Relaxed structures: I-42d SiO2(100) on P63/mmc MoSe2(0001)

3 cells of SiO2(100) on 11 of MoSe2(0001), with [011] along [5-4-10]; the film is strained by −0.3% and −2.1% in the plane and −0.3% along its normal. The learned potential PET-MAD placed the film on the substrate, for up to three pairs of terminations. DFT then relaxed up to 6 Å on each side of the interface, with the rest of the substrate held and the rest of the film rigid, and the same atoms of each slab alone.

The interface (44 Mo, 96 O, 88 Se and 48 Si atoms), relaxed in r2SCAN+rVV10:
276
Lattice="-1.655 8.5995 0 -11.5849 -2.8665 0 0 0 60.48" pbc="T T F"
Se -9.925 -1.911 7.787
Se -11.58 0.955 7.787
Se -8.27 0.955 7.787
Se -4.96 0.955 7.787
Se -1.65 0.955 7.787
Se -9.925 3.822 7.787
Se -6.615 3.822 7.787
Se -3.305 3.822 7.787
Se -8.27 6.688 7.787
Se -4.96 6.688 7.787
Se -1.65 6.688 7.787
Mo -11.582 -0.956 9.441
Mo -8.272 -0.956 9.441
Mo -4.962 -0.956 9.441
Mo -9.927 1.91 9.441
Mo -6.617 1.91 9.441
Mo -3.307 1.91 9.441
Mo -11.582 4.777 9.441
Mo -8.272 4.777 9.441
Mo -4.962 4.777 9.441
Mo -1.652 4.777 9.441
Mo -3.307 7.643 9.441
Se -9.928 -1.912 11.09
Se -11.582 0.954 11.09
Se -8.273 0.954 11.09
Se -4.963 0.954 11.09
Se -1.653 0.954 11.09
Se -9.928 3.821 11.09
Se -6.617 3.821 11.09
Se -3.308 3.821 11.09
Se -8.273 6.687 11.09
Se -4.963 6.687 11.09
Se -1.653 6.687 11.09
Se -11.585 -0.955 14.375
Se -8.275 -0.956 14.375
Se -4.965 -0.955 14.375
Se -9.93 1.911 14.375
Se -6.62 1.911 14.375
Se -3.31 1.911 14.375
Se -11.585 4.777 14.375
Se -8.275 4.778 14.375
Se -4.965 4.777 14.375
Se -1.655 4.777 14.375
Se -3.31 7.644 14.375
Mo -9.93 -1.911 16.034
Mo -11.585 0.956 16.034
Mo -8.275 0.956 16.034
Mo -4.965 0.956 16.034
Mo -1.655 0.956 16.034
Mo -9.93 3.822 16.034
Mo -6.62 3.822 16.034
Mo -3.31 3.822 16.034
Mo -8.275 6.689 16.034
Mo -4.965 6.689 16.034
Mo -1.655 6.689 16.034
Se -11.585 -0.955 17.694
Se -8.275 -0.956 17.694
Se -4.965 -0.955 17.694
Se -9.93 1.911 17.694
Se -6.62 1.911 17.694
Se -3.31 1.911 17.694
Se -11.585 4.777 17.694
Se -8.275 4.778 17.694
Se -4.965 4.777 17.694
Se -1.655 4.777 17.694
Se -3.31 7.644 17.694
Se -9.93 -1.911 20.938
Se -11.585 0.956 20.938
Se -8.275 0.956 20.938
Se -4.965 0.956 20.938
Se -1.655 0.956 20.938
Se -9.93 3.822 20.938
Se -6.62 3.822 20.938
Se -3.31 3.822 20.938
Se -8.275 6.689 20.938
Se -4.965 6.689 20.938
Se -1.655 6.689 20.938
Mo -11.585 -0.955 22.597
Mo -8.275 -0.956 22.597
Mo -4.965 -0.955 22.597
Mo -9.93 1.911 22.597
Mo -6.62 1.911 22.597
Mo -3.31 1.911 22.597
Mo -11.585 4.777 22.597
Mo -8.275 4.778 22.597
Mo -4.965 4.777 22.597
Mo -1.655 4.777 22.597
Mo -3.31 7.644 22.597
Se -9.93 -1.911 24.257
Se -11.585 0.956 24.257
Se -8.275 0.956 24.257
Se -4.965 0.956 24.257
Se -1.655 0.956 24.257
Se -9.93 3.822 24.257
Se -6.62 3.822 24.257
Se -3.31 3.822 24.257
Se -8.275 6.689 24.257
Se -4.965 6.689 24.257
Se -1.655 6.689 24.257
Se -11.671 -0.861 27.644
Se -8.367 -0.89 27.585
Se -5.044 -0.884 27.57
Se -10.018 2 27.582
Se -6.701 1.978 27.564
Se -3.384 1.974 27.579
Se -11.666 4.875 27.596
Se -8.36 4.859 27.576
Se -5.045 4.852 27.564
Se -1.726 4.872 27.58
Se -3.388 7.747 27.584
Mo -8.357 1.033 29.225
Mo -5.052 1.023 29.231
Mo -10.006 3.908 29.243
Mo -6.705 3.888 29.22
Mo -3.388 3.896 29.215
Mo -8.349 6.77 29.24
Mo -5.039 6.77 29.228
Mo -1.747 6.785 29.242
Mo -10.002 -1.83 29.273
Mo -1.759 1.036 29.274
Mo -11.667 1.079 29.267
Se -8.342 -0.868 30.889
Se -5.028 -0.887 30.892
Se -11.679 -0.827 30.944
Se -9.981 2.012 30.896
Se -6.705 1.983 30.89
Se -3.43 1.998 30.899
Se -11.666 4.845 30.911
Se -5.045 4.841 30.854
Se -8.341 4.86 30.896
Se -1.77 4.883 30.893
Se -3.408 7.719 30.908
O -6.753 -0.588 33.307
O -11.589 1.488 33.325
Si -11.794 -0.028 33.357
O -4.383 6.49 33.444
O -1.645 2.225 33.866
O -6.2 4.343 33.851
Si -4.725 5.114 34.002
O -10.266 5.96 33.966
O -10.652 -0.908 34.135
Si -7.291 -1.661 34.238
O -3.611 4.01 34.366
Si -9.73 -1.94 34.887
Si -2.544 2.983 34.986
Si -6.98 4.797 35.187
O -7.939 6.067 35.181
O -8.335 -0.929 35.594
O -3.458 1.829 35.737
O -12.28 5.636 35.749
O -7.831 3.552 35.79
O -5.457 5.513 35.763
O -1.443 3.842 35.878
O -6.021 0.585 36.087
O -10.433 2.367 36.065
O -3.192 7.18 36.089
Si -4.491 0.918 36.605
Si -11.918 1.911 36.638
Si -7.444 0.064 36.675
Si -8.972 2.759 36.681
Si -4.643 6.713 36.653
Si -1.719 7.586 36.663
O -3.875 -0.566 36.864
O -12.593 3.33 37.031
O -8.327 1.33 37.093
O -7.212 -0.884 37.964
O -11.612 1.054 37.994
O -4.693 1.749 37.994
O -9.149 3.702 37.995
O -4.438 5.896 38.038
O -1.961 8.49 37.987
O -9.545 -1.923 38.541
O -6.787 4.764 38.529
O -2.377 2.856 38.557
Si -11.002 -2.286 39.145
Si -8.091 -1.562 39.146
Si -3.83 2.492 39.145
Si -0.919 3.216 39.146
Si -8.244 4.403 39.145
Si -5.333 5.127 39.146
O -11.749 -0.966 39.689
O -4.578 3.811 39.689
O -8.991 5.722 39.689
O -8.278 -0.538 40.378
O -3.645 1.467 40.377
O -8.059 3.378 40.377
O -1.107 4.24 40.378
O -12.472 5.289 40.377
O -5.52 6.151 40.378
O -5.959 0.46 40.995
O -10.373 2.371 40.995
O -3.201 7.149 40.995
Si -7.416 0.103 41.581
Si -4.505 0.827 41.581
Si -11.83 2.014 41.581
Si -8.918 2.738 41.581
Si -4.658 6.791 41.581
Si -1.747 7.515 41.581
O -3.75 -0.488 42.125
O -8.164 1.423 42.125
O -12.577 3.334 42.125
O -7.231 -0.921 42.813
O -0.279 -0.06 42.814
O -11.645 0.99 42.813
O -4.692 1.851 42.814
O -9.106 3.762 42.814
O -4.473 5.767 42.813
O -9.545 -1.929 43.431
O -2.373 2.849 43.431
O -6.787 4.76 43.431
Si -11.002 -2.286 44.017
Si -8.091 -1.562 44.017
Si -3.83 2.492 44.017
Si -0.919 3.216 44.017
Si -8.244 4.403 44.017
Si -5.333 5.127 44.017
O -11.749 -0.966 44.56
O -4.578 3.811 44.56
O -8.991 5.722 44.56
O -8.278 -0.538 45.249
O -3.645 1.467 45.248
O -8.059 3.378 45.248
O -1.107 4.24 45.249
O -12.472 5.289 45.248
O -5.52 6.151 45.249
O -5.959 0.46 45.866
O -10.373 2.371 45.866
O -3.201 7.149 45.866
Si -7.416 0.103 46.452
Si -4.505 0.827 46.453
Si -11.83 2.014 46.452
Si -8.918 2.738 46.453
Si -4.658 6.791 46.452
Si -1.747 7.515 46.453
O -3.75 -0.488 46.996
O -8.164 1.423 46.996
O -12.577 3.334 46.996
O -7.23 -0.918 47.692
O -0.277 -0.062 47.692
O -11.644 0.993 47.692
O -4.69 1.849 47.692
O -9.103 3.76 47.692
O -4.472 5.77 47.692
O -9.471 -2.135 48.331
O -2.299 2.643 48.331
O -6.713 4.554 48.331
Si -10.957 -2.382 48.917
Si -8.037 -1.661 48.867
Si -3.786 2.395 48.917
Si -0.865 3.116 48.867
Si -8.199 4.306 48.917
Si -5.279 5.027 48.867
O -11.583 -0.976 49.43
O -4.412 3.801 49.43
O -8.825 5.712 49.43
O -8.346 -0.572 50.07
O -3.703 1.321 50.118
O -8.116 3.232 50.118
O -1.175 4.205 50.07
O -12.529 5.143 50.118
O -5.588 6.116 50.07
O -6.076 0.578 50.705
O -10.49 2.489 50.705
O -3.318 7.267 50.705
Si -7.62 0.574 50.876
Si -12.033 2.485 50.876
Si -4.862 7.262 50.876
Si -4.637 1.084 51.485
Si -9.051 2.995 51.485
Si -1.879 7.772 51.485
O -4.045 -0.468 51.863
O -8.458 1.443 51.863
O -1.286 6.22 51.863
O -0.405 0.229 52.552
O -4.818 2.14 52.552
O -9.231 4.051 52.552

The strained slab of I-42d SiO2(100) alone (96 O and 48 Si atoms), relaxed in r2SCAN+rVV10:
144
Lattice="-1.655 8.5995 0 -11.5849 -2.8665 0 0 0 33.6" pbc="T T F"
O -6.978 -0.293 7.211
O -11.4 1.633 7.228
O -4.205 6.384 7.222
O -1.756 2.474 7.749
O -10.578 6.292 7.746
O -6.165 4.378 7.752
Si -7.487 -1.504 7.952
Si -11.906 0.413 7.958
Si -4.727 5.177 7.963
O -10.898 -0.633 8.709
O -3.735 4.132 8.738
O -8.142 6.053 8.717
Si -9.832 -1.772 8.958
Si -2.66 2.998 8.97
Si -7.073 4.914 8.964
O -8.391 -0.923 9.606
O -1.218 3.848 9.614
O -5.634 5.765 9.61
O -3.427 1.775 9.719
O -7.849 3.698 9.715
O -12.265 5.613 9.71
O -6.028 0.59 10.02
O -10.443 2.503 10.021
O -3.275 7.285 10.021
Si -7.475 0.102 10.587
Si -4.537 0.945 10.592
Si -11.889 2.015 10.589
Si -8.951 2.86 10.589
Si -4.718 6.791 10.591
Si -1.781 7.64 10.586
O -3.91 -0.499 10.967
O -8.318 1.417 10.957
O -12.735 3.33 10.952
O -7.238 -0.797 11.917
O -0.336 -0.061 11.926
O -11.65 1.118 11.92
O -4.751 1.85 11.927
O -9.164 3.759 11.928
O -4.477 5.889 11.918
O -9.579 -1.854 12.474
O -2.407 2.923 12.473
O -6.821 4.835 12.473
Si -11.034 -2.22 13.076
Si -8.123 -1.496 13.076
Si -3.862 2.557 13.076
Si -0.951 3.281 13.076
Si -8.275 4.468 13.076
Si -5.364 5.192 13.076
O -11.781 -0.901 13.62
O -4.609 3.877 13.62
O -9.023 5.788 13.62
O -8.31 -0.472 14.309
O -3.677 1.533 14.308
O -8.09 3.444 14.308
O -1.138 4.305 14.309
O -12.504 5.355 14.308
O -5.551 6.216 14.309
O -5.991 0.526 14.926
O -10.404 2.437 14.926
O -3.233 7.214 14.926
Si -7.448 0.169 15.512
Si -4.537 0.892 15.512
Si -11.861 2.079 15.512
Si -8.95 2.803 15.512
Si -4.69 6.857 15.512
Si -1.779 7.581 15.512
O -3.782 -0.423 16.056
O -8.195 1.488 16.056
O -12.609 3.399 16.056
O -7.263 -0.856 16.744
O -0.311 0.005 16.745
O -11.676 1.055 16.744
O -4.724 1.916 16.745
O -9.137 3.827 16.745
O -4.505 5.833 16.744
O -9.577 -1.863 17.361
O -2.405 2.915 17.361
O -6.818 4.826 17.361
Si -11.034 -2.22 17.947
Si -8.123 -1.496 17.948
Si -3.862 2.557 17.947
Si -0.951 3.281 17.948
Si -8.275 4.468 17.947
Si -5.364 5.192 17.948
O -11.781 -0.901 18.491
O -4.609 3.877 18.491
O -9.023 5.788 18.491
O -8.31 -0.472 19.18
O -3.677 1.533 19.179
O -8.09 3.444 19.179
O -1.138 4.305 19.18
O -12.504 5.355 19.179
O -5.551 6.216 19.18
O -5.991 0.526 19.797
O -10.404 2.437 19.797
O -3.233 7.214 19.797
Si -7.448 0.169 20.383
Si -4.537 0.892 20.384
Si -11.861 2.079 20.383
Si -8.95 2.803 20.384
Si -4.69 6.857 20.383
Si -1.779 7.581 20.384
O -3.782 -0.423 20.927
O -8.195 1.488 20.927
O -12.609 3.399 20.927
O -7.262 -0.853 21.623
O -0.308 0.003 21.623
O -11.675 1.058 21.623
O -4.722 1.914 21.623
O -9.135 3.825 21.623
O -4.504 5.836 21.623
O -9.503 -2.069 22.262
O -2.331 2.708 22.262
O -6.744 4.619 22.262
Si -10.989 -2.317 22.848
Si -8.069 -1.596 22.798
Si -3.817 2.461 22.848
Si -0.897 3.182 22.798
Si -8.231 4.372 22.848
Si -5.31 5.093 22.798
O -11.615 -0.911 23.361
O -4.444 3.867 23.361
O -8.857 5.778 23.361
O -8.378 -0.507 24.001
O -3.734 1.386 24.049
O -8.148 3.297 24.049
O -1.206 4.271 24.001
O -12.561 5.208 24.049
O -5.62 6.182 24.001
O -6.108 0.644 24.636
O -10.521 2.555 24.636
O -3.35 7.332 24.636
Si -7.652 0.639 24.807
Si -12.065 2.55 24.807
Si -4.893 7.328 24.807
Si -4.669 1.15 25.416
Si -9.082 3.061 25.416
Si -1.911 7.838 25.416
O -4.076 -0.403 25.793
O -8.49 1.508 25.793
O -1.318 6.286 25.793
O -0.437 0.295 26.483
O -4.85 2.206 26.483
O -9.263 4.117 26.483
